Relaxed surfaces of Pd3S8 (R-3)

Miller indices refer to the conventional cell with roughly a = 8.5 Å, c = 9.9 Å. A slab's termination, or an adsorbate's site, needn't be the most stable one. Unless it was free, the lattice is the bulk crystal's, which may come from another functional.

A (10-11) slab with C added as an adsorbate (1 C, 6 Pd and 16 S atoms), relaxed in r2SCAN with the first 14 atoms held:
23
Lattice="5.8667 0 0 -0.1556 5.8647 0 0 0 24.266" pbc="T T F"
S 3.414 0.422 5.935
S 5.068 3.441 5.854
Pd 5.492 5.716 6.529
S 0.267 2.2 7.022
S 2.003 5.121 6.983
S 3.137 2.028 8.849
S 4.839 4.969 8.829
Pd 5.478 2.613 9.421
Pd 2.466 5.545 9.421
S 0.25 0.256 10.014
S 1.951 3.198 9.994
S 3.145 0.188 11.791
S 4.828 3.111 11.753
Pd 5.322 5.465 12.353
S 0.112 1.912 12.919
S 1.723 4.896 12.886
S 3.176 1.73 14.822
S 4.398 4.614 15.134
Pd 5.243 2.399 15.401
Pd 2.308 5.623 15.575
C 5.691 5.067 16.138
S 0.987 3.815 16.44
S 0.458 0.755 16.599

A (10-11) slab with C added as an adsorbate (1 C, 6 Pd and 16 S atoms), relaxed in r2SCAN with the first 14 atoms held:
23
Lattice="5.8667 0 0 -0.1556 5.8647 0 0 0 24.266" pbc="T T F"
S 3.414 0.422 5.935
S 5.068 3.441 5.854
Pd 5.492 5.716 6.529
S 0.267 2.2 7.022
S 2.003 5.121 6.983
S 3.137 2.028 8.849
S 4.839 4.969 8.829
Pd 5.478 2.613 9.421
Pd 2.466 5.545 9.421
S 0.25 0.256 10.014
S 1.951 3.198 9.994
S 3.145 0.188 11.791
S 4.828 3.111 11.753
Pd 5.322 5.465 12.353
S 0.103 1.932 12.928
S 1.757 4.875 12.881
S 3.052 1.834 14.932
S 4.708 4.937 14.942
Pd 5.349 2.3 15.376
Pd 2.363 5.357 15.377
C 5.648 0.322 15.81
S 1.827 3.092 16.003
S 0.899 0.076 17.015

A (10-11) slab with C added as an adsorbate (1 C, 6 Pd and 16 S atoms), relaxed in r2SCAN with the first 15 atoms held:
23
Lattice="5.8667 0 0 -0.1556 5.8647 0 0 0 24.266" pbc="T T F"
S 0.244 0.299 5.685
S 1.818 3.228 5.672
Pd 5.441 2.577 6.308
Pd 2.351 5.499 6.313
S 3.106 1.946 6.686
S 4.72 4.874 6.733
S 0.105 1.955 8.813
S 1.788 4.878 8.852
Pd 5.322 5.465 9.413
S 3.145 0.188 9.975
S 4.828 3.111 10.014
S 0.25 0.256 11.753
S 1.951 3.198 11.772
Pd 5.478 2.613 12.345
Pd 2.466 5.545 12.345
S 3.166 2.017 12.938
S 4.857 4.923 12.982
S 2.057 4.705 14.632
Pd 4.294 5.501 15.233
C 0.149 0.748 15.838
S 1.741 0.124 16.158
S 0.194 2.358 16.339
S 4.272 3.212 16.498

A (10-11) slab with C added as an adsorbate (1 C, 6 Pd and 16 S atoms), relaxed in r2SCAN with the first 15 atoms held:
23
Lattice="5.8667 0 0 -0.1556 5.8647 0 0 0 24.266" pbc="T T F"
S 0.244 0.299 5.685
S 1.818 3.228 5.672
Pd 5.441 2.577 6.308
Pd 2.351 5.499 6.313
S 3.106 1.946 6.686
S 4.72 4.874 6.733
S 0.105 1.955 8.813
S 1.788 4.878 8.852
Pd 5.322 5.465 9.413
S 3.145 0.188 9.975
S 4.828 3.111 10.014
S 0.25 0.256 11.753
S 1.951 3.198 11.772
Pd 5.478 2.613 12.345
Pd 2.466 5.545 12.345
S 3.134 2.016 12.92
S 4.829 4.927 12.939
S 0.132 2.083 14.706
S 1.905 5.173 14.808
Pd 5.152 5.568 15.209
C 3.151 5.697 15.724
S 4.985 3.266 15.942
S 3.799 0.36 17.164

A (10-11) slab (6 Pd and 16 S atoms), relaxed in r2SCAN with the first 15 atoms held:
22
Lattice="5.8667 0 0 -0.1556 5.8647 0 0 0 24.266" pbc="T T F"
S 0.244 0.299 5.685
S 1.818 3.228 5.672
Pd 5.441 2.577 6.308
Pd 2.351 5.499 6.313
S 3.106 1.946 6.686
S 4.72 4.874 6.733
S 0.105 1.955 8.813
S 1.788 4.878 8.852
Pd 5.322 5.465 9.413
S 3.145 0.188 9.975
S 4.828 3.111 10.014
S 0.25 0.256 11.753
S 1.951 3.198 11.772
Pd 5.478 2.613 12.345
Pd 2.466 5.545 12.345
S 3.112 1.997 12.93
S 4.86 4.899 12.89
S 5.761 2.089 14.858
S 2.529 5.04 14.874
Pd 4.97 5.575 15.356
S 4.715 3.323 16.033
S 1.431 0.084 16.116

A (10-11) slab with O added as an adsorbate (1 O, 6 Pd and 16 S atoms), relaxed in r2SCAN with the first 14 atoms held:
23
Lattice="5.8667 0 0 -0.1556 5.8647 0 0 0 24.266" pbc="T T F"
S 3.414 0.422 5.935
S 5.068 3.441 5.854
Pd 5.492 5.716 6.529
S 0.267 2.2 7.022
S 2.003 5.121 6.983
S 3.137 2.028 8.849
S 4.839 4.969 8.829
Pd 5.478 2.613 9.421
Pd 2.466 5.545 9.421
S 0.25 0.256 10.014
S 1.951 3.198 9.994
S 3.145 0.188 11.791
S 4.828 3.111 11.753
Pd 5.322 5.465 12.353
S 0.106 1.92 12.915
S 1.754 4.908 12.899
S 4.734 4.876 15.04
S 3.131 1.935 15.066
Pd 2.363 5.507 15.441
Pd 5.455 2.561 15.451
S 0.246 0.286 16.113
S 1.765 3.27 16.068
O 1.868 3.159 17.528

A (10-11) slab with O added as an adsorbate (1 O, 6 Pd and 16 S atoms), relaxed in r2SCAN with the first 15 atoms held:
23
Lattice="5.8667 0 0 -0.1556 5.8647 0 0 0 24.266" pbc="T T F"
S 0.244 0.299 5.685
S 1.818 3.228 5.672
Pd 5.441 2.577 6.308
Pd 2.351 5.499 6.313
S 3.106 1.946 6.686
S 4.72 4.874 6.733
S 0.105 1.955 8.813
S 1.788 4.878 8.852
Pd 5.322 5.465 9.413
S 3.145 0.188 9.975
S 4.828 3.111 10.014
S 0.25 0.256 11.753
S 1.951 3.198 11.772
Pd 5.478 2.613 12.345
Pd 2.466 5.545 12.345
S 3.125 2.019 12.933
S 4.826 4.934 12.94
S 0.272 2.197 14.716
S 2.029 5.061 14.756
Pd 5.502 5.661 15.229
S 3.408 0.39 15.782
S 5.39 3.505 16.188
O 4.04 3.138 16.642

A (10-11) slab with O added as an adsorbate (1 O, 6 Pd and 16 S atoms), relaxed in r2SCAN with the first 15 atoms held:
23
Lattice="5.8667 0 0 -0.1556 5.8647 0 0 0 24.266" pbc="T T F"
S 0.244 0.299 5.685
S 1.818 3.228 5.672
Pd 5.441 2.577 6.308
Pd 2.351 5.499 6.313
S 3.106 1.946 6.686
S 4.72 4.874 6.733
S 0.105 1.955 8.813
S 1.788 4.878 8.852
Pd 5.322 5.465 9.413
S 3.145 0.188 9.975
S 4.828 3.111 10.014
S 0.25 0.256 11.753
S 1.951 3.198 11.772
Pd 5.478 2.613 12.345
Pd 2.466 5.545 12.345
S 3.144 2.03 12.927
S 4.814 4.945 12.921
S 0.197 2.159 14.749
S 1.919 5.072 14.695
Pd 5.384 5.663 15.198
S 5.019 3.391 15.926
S 3.378 0.354 15.953
O 3.084 5.627 17.295

A (10-11) slab (6 Pd and 16 S atoms), relaxed in HSE06+D4 with the first 14 atoms held:
22
Lattice="5.8667 0 0 -0.1556 5.8647 0 0 0 24.266" pbc="T T F"
S 3.414 0.422 5.935
S 5.068 3.441 5.854
Pd 5.492 5.716 6.529
S 0.267 2.2 7.022
S 2.003 5.121 6.983
S 3.137 2.028 8.849
S 4.839 4.969 8.829
Pd 5.478 2.613 9.421
Pd 2.466 5.545 9.421
S 0.25 0.256 10.014
S 1.951 3.198 9.994
S 3.145 0.188 11.791
S 4.828 3.111 11.753
Pd 5.322 5.465 12.353
S 0.154 1.879 12.818
S 1.722 4.885 12.832
S 3.161 2.094 15.131
S 4.749 5.004 15.149
Pd 5.457 2.738 15.609
Pd 2.423 5.675 15.602
S 0.311 0.467 16.145
S 1.843 3.386 16.151

A (10-11) slab with O added as an adsorbate (1 O, 6 Pd and 16 S atoms), relaxed in HSE06+D4 with the first 14 atoms held:
23
Lattice="5.8667 0 0 -0.1556 5.8647 0 0 0 24.266" pbc="T T F"
S 3.414 0.422 5.935
S 5.068 3.441 5.854
Pd 5.492 5.716 6.529
S 0.267 2.2 7.022
S 2.003 5.121 6.983
S 3.137 2.028 8.849
S 4.839 4.969 8.829
Pd 5.478 2.613 9.421
Pd 2.466 5.545 9.421
S 0.25 0.256 10.014
S 1.951 3.198 9.994
S 3.145 0.188 11.791
S 4.828 3.111 11.753
Pd 5.322 5.465 12.353
S 0.161 1.882 12.815
S 1.723 4.879 12.827
S 3.21 2.123 15.132
S 4.808 5.041 15.14
Pd 5.517 2.767 15.603
Pd 2.466 5.708 15.58
S 0.355 0.485 16.164
S 1.848 3.456 16.153
O 1.985 3.316 17.598

A (10-11) slab with H added as an adsorbate (1 H, 6 Pd and 16 S atoms), relaxed in r2SCAN with the first 15 atoms held:
23
Lattice="5.8667 0 0 -0.1556 5.8647 0 0 0 24.266" pbc="T T F"
S 0.244 0.299 5.685
S 1.818 3.228 5.672
Pd 5.441 2.577 6.308
Pd 2.351 5.499 6.313
S 3.106 1.946 6.686
S 4.72 4.874 6.733
S 0.105 1.955 8.813
S 1.788 4.878 8.852
Pd 5.322 5.465 9.413
S 3.145 0.188 9.975
S 4.828 3.111 10.014
S 0.25 0.256 11.753
S 1.951 3.198 11.772
Pd 5.478 2.613 12.345
Pd 2.466 5.545 12.345
S 3.147 2.016 12.907
S 4.811 4.929 12.89
S 0.253 2.161 14.742
S 1.896 5.127 14.795
Pd 5.475 5.701 15.281
H 3.219 1.573 15.441
S 3.374 0.327 15.975
S 5.097 3.414 15.967

A (10-11) slab with H added as an adsorbate (1 H, 6 Pd and 16 S atoms), relaxed in r2SCAN with the first 15 atoms held:
23
Lattice="5.8667 0 0 -0.1556 5.8647 0 0 0 24.266" pbc="T T F"
S 0.244 0.299 5.685
S 1.818 3.228 5.672
Pd 5.441 2.577 6.308
Pd 2.351 5.499 6.313
S 3.106 1.946 6.686
S 4.72 4.874 6.733
S 0.105 1.955 8.813
S 1.788 4.878 8.852
Pd 5.322 5.465 9.413
S 3.145 0.188 9.975
S 4.828 3.111 10.014
S 0.25 0.256 11.753
S 1.951 3.198 11.772
Pd 5.478 2.613 12.345
Pd 2.466 5.545 12.345
S 3.145 2.018 12.917
S 4.805 4.928 12.881
S 0.25 2.187 14.732
S 1.872 5.094 14.813
Pd 5.481 5.716 15.264
S 3.367 0.406 15.918
S 5.081 3.44 15.941
H 3.165 5.472 17.006

A (10-11) slab with S added as an adsorbate (6 Pd and 17 S atoms), relaxed in r2SCAN with the first 15 atoms held:
23
Lattice="5.8667 0 0 -0.1556 5.8647 0 0 0 24.266" pbc="T T F"
S 0.244 0.299 5.685
S 1.818 3.228 5.672
Pd 5.441 2.577 6.308
Pd 2.351 5.499 6.313
S 3.106 1.946 6.686
S 4.72 4.874 6.733
S 0.105 1.955 8.813
S 1.788 4.878 8.852
Pd 5.322 5.465 9.413
S 3.145 0.188 9.975
S 4.828 3.111 10.014
S 0.25 0.256 11.753
S 1.951 3.198 11.772
Pd 5.478 2.613 12.345
Pd 2.466 5.545 12.345
S 3.136 2.031 12.938
S 4.808 4.96 12.937
S 1.94 4.999 14.651
S 0.281 1.998 14.855
Pd 5.381 5.49 15.213
S 3.263 0.262 15.793
S 4.903 3.189 15.989
S -0.008 4.351 17.314

A (10-11) slab with S added as an adsorbate (6 Pd and 17 S atoms), relaxed in r2SCAN with the first 14 atoms held:
23
Lattice="5.8667 0 0 -0.1556 5.8647 0 0 0 24.266" pbc="T T F"
S 3.414 0.422 5.935
S 5.068 3.441 5.854
Pd 5.492 5.716 6.529
S 0.267 2.2 7.022
S 2.003 5.121 6.983
S 3.137 2.028 8.849
S 4.839 4.969 8.829
Pd 5.478 2.613 9.421
Pd 2.466 5.545 9.421
S 0.25 0.256 10.014
S 1.951 3.198 9.994
S 3.145 0.188 11.791
S 4.828 3.111 11.753
Pd 5.322 5.465 12.353
S 0.14 1.931 12.886
S 1.754 4.894 12.902
S 3.259 1.795 15.049
S 4.669 4.87 14.978
Pd 5.469 2.602 15.43
Pd 2.319 5.464 15.442
S 0.208 0.345 16.008
S 1.321 3.661 16.655
S 2.778 2.286 16.98

A (10-11) slab with S added as an adsorbate (6 Pd and 17 S atoms), relaxed in r2SCAN with the first 15 atoms held:
23
Lattice="5.8667 0 0 -0.1556 5.8647 0 0 0 24.266" pbc="T T F"
S 0.244 0.299 5.685
S 1.818 3.228 5.672
Pd 5.441 2.577 6.308
Pd 2.351 5.499 6.313
S 3.106 1.946 6.686
S 4.72 4.874 6.733
S 0.105 1.955 8.813
S 1.788 4.878 8.852
Pd 5.322 5.465 9.413
S 3.145 0.188 9.975
S 4.828 3.111 10.014
S 0.25 0.256 11.753
S 1.951 3.198 11.772
Pd 5.478 2.613 12.345
Pd 2.466 5.545 12.345
S 3.14 2.024 12.926
S 4.815 4.936 12.914
S 0.23 2.073 14.704
S 1.969 5.121 14.768
Pd 5.508 5.605 15.29
S 5.239 3.299 16.003
S 3.45 0.055 16.216
S 3.09 1.874 16.817

A (10-11) slab with S added as an adsorbate (6 Pd and 17 S atoms), relaxed in r2SCAN with the first 14 atoms held:
23
Lattice="5.8667 0 0 -0.1556 5.8647 0 0 0 24.266" pbc="T T F"
S 3.414 0.422 5.935
S 5.068 3.441 5.854
Pd 5.492 5.716 6.529
S 0.267 2.2 7.022
S 2.003 5.121 6.983
S 3.137 2.028 8.849
S 4.839 4.969 8.829
Pd 5.478 2.613 9.421
Pd 2.466 5.545 9.421
S 0.25 0.256 10.014
S 1.951 3.198 9.994
S 3.145 0.188 11.791
S 4.828 3.111 11.753
Pd 5.322 5.465 12.353
S 0.111 1.933 12.931
S 1.823 4.846 12.943
S 4.841 4.945 14.691
Pd 5.727 2.554 15.148
Pd 2.453 5.673 15.077
S 0.416 0.335 15.74
S 2.664 2.765 16.857
S 3.181 0.815 17.102
S 0.708 3.108 17.245

A (10-11) slab (6 Pd and 16 S atoms), relaxed in r2SCAN with the first 14 atoms held:
22
Lattice="5.8667 0 0 -0.1556 5.8647 0 0 0 24.266" pbc="T T F"
S 3.414 0.422 5.935
S 5.068 3.441 5.854
Pd 5.492 5.716 6.529
S 0.267 2.2 7.022
S 2.003 5.121 6.983
S 3.137 2.028 8.849
S 4.839 4.969 8.829
Pd 5.478 2.613 9.421
Pd 2.466 5.545 9.421
S 0.25 0.256 10.014
S 1.951 3.198 9.994
S 3.145 0.188 11.791
S 4.828 3.111 11.753
Pd 5.322 5.465 12.353
S 0.088 1.915 12.922
S 1.755 4.928 12.92
S 3.117 1.953 15.092
S 4.722 4.872 15.05
Pd 5.446 2.581 15.474
Pd 2.356 5.505 15.463
S 0.25 0.306 16.092
S 1.823 3.237 16.102

A (10-11) slab (6 Pd and 16 S atoms), relaxed in HSE06+D4 with the first 15 atoms held:
22
Lattice="5.8667 0 0 -0.1556 5.8647 0 0 0 24.266" pbc="T T F"
S 0.244 0.299 5.685
S 1.818 3.228 5.672
Pd 5.441 2.577 6.308
Pd 2.351 5.499 6.313
S 3.106 1.946 6.686
S 4.72 4.874 6.733
S 0.105 1.955 8.813
S 1.788 4.877 8.852
Pd 5.322 5.465 9.413
S 3.145 0.188 9.975
S 4.828 3.111 10.014
S 0.25 0.256 11.753
S 1.951 3.198 11.772
Pd 5.478 2.613 12.345
Pd 2.466 5.545 12.345
S 3.131 2.014 12.921
S 4.825 4.933 12.871
S 0.275 2.224 14.668
S 2.027 5.13 14.718
Pd 5.523 5.741 15.172
S 3.455 0.444 15.732
S 5.053 3.479 15.802

A (10-11) slab with H added as an adsorbate (1 H, 6 Pd and 16 S atoms), relaxed in HSE06+D4 with the first 15 atoms held:
23
Lattice="5.8667 0 0 -0.1556 5.8647 0 0 0 24.266" pbc="T T F"
S 0.244 0.299 5.685
S 1.818 3.228 5.672
Pd 5.441 2.577 6.308
Pd 2.351 5.499 6.313
S 3.106 1.946 6.686
S 4.72 4.874 6.733
S 0.105 1.955 8.813
S 1.788 4.878 8.852
Pd 5.322 5.465 9.413
S 3.145 0.188 9.975
S 4.828 3.111 10.014
S 0.25 0.256 11.753
S 1.951 3.198 11.772
Pd 5.478 2.613 12.345
Pd 2.466 5.545 12.345
S 4.823 4.932 12.827
S 3.161 2 12.871
S 0.273 2.197 14.653
S 1.921 5.147 14.722
Pd 5.512 5.749 15.216
H 3.249 1.599 15.302
S 3.411 0.367 15.866
S 5.103 3.469 15.863

A (10-11) slab with S added as an adsorbate (6 Pd and 17 S atoms), relaxed in HSE06+D4 with the first 14 atoms held:
23
Lattice="5.8667 0 0 -0.1556 5.8647 0 0 0 24.266" pbc="T T F"
S 3.414 0.422 5.935
S 5.068 3.441 5.854
Pd 5.492 5.716 6.529
S 0.267 2.2 7.022
S 2.003 5.121 6.983
S 3.137 2.028 8.849
S 4.839 4.969 8.829
Pd 5.478 2.613 9.421
Pd 2.466 5.545 9.421
S 0.25 0.256 10.014
S 1.951 3.198 9.994
S 3.145 0.188 11.791
S 4.828 3.111 11.753
Pd 5.322 5.465 12.353
S 0.182 1.897 12.802
S 1.729 4.88 12.846
S 3.289 1.844 15.019
S 4.688 4.922 14.976
Pd 5.468 2.656 15.431
Pd 2.358 5.532 15.431
S 0.246 0.406 15.974
S 1.335 3.729 16.558
S 2.765 2.361 16.931
